Relaxed crystal structures

CeNiTl (P-62m), relaxed in r2SCAN:
{"group": "P-62m", "cell": {"a": 7.654, "c": 3.858}, "sites": [["Ce", "3f", 0.4125, 0, 0], ["Ni", "1a", 0, 0, 0], ["Ni", "2d", "1/3", "2/3", 0.5], ["Tl", "3g", 0.7463, 0, 0.5]]}

CeNiTl (P-62m), relaxed in PBEsol:
{"group": "P-62m", "cell": {"a": 7.367, "c": 3.93}, "sites": [["Ce", "3f", 0.4118, 0, 0], ["Ni", "1a", 0, 0, 0], ["Ni", "2d", "1/3", "2/3", 0.5], ["Tl", "3g", 0.7454, 0, 0.5]]}

SmNiGa (P-62m), relaxed in r2SCAN:
{"group": "P-62m", "cell": {"a": 6.935, "c": 3.949}, "sites": [["Sm", "3f", 0.4169, 0, 0], ["Ni", "1a", 0, 0, 0], ["Ni", "2d", "1/3", "2/3", 0.5], ["Ga", "3g", 0.7666, 0, 0.5]]}

SmNiTl (P-62m), relaxed in PBEsol:
{"group": "P-62m", "cell": {"a": 7.519, "c": 3.771}, "sites": [["Sm", "3f", 0.4087, 0, 0], ["Ni", "1a", 0, 0, 0], ["Ni", "2d", "1/3", "2/3", 0.5], ["Tl", "3g", 0.7417, 0, 0.5]]}

CeNiIn (P-62m), relaxed in r2SCAN:
{"group": "P-62m", "cell": {"a": 7.49, "c": 3.907}, "sites": [["Ce", "3f", 0.417, 0, 0], ["Ni", "1a", 0, 0, 0], ["Ni", "2d", "1/3", "2/3", 0.5], ["In", "3g", 0.7545, 0, 0.5]]}

CeNiIn (P-62m), relaxed in PBEsol:
{"group": "P-62m", "cell": {"a": 7.198, "c": 4.011}, "sites": [["Ce", "3f", 0.4166, 0, 0], ["Ni", "1a", 0, 0, 0], ["Ni", "2d", "1/3", "2/3", 0.5], ["In", "3g", 0.7533, 0, 0.5]]}
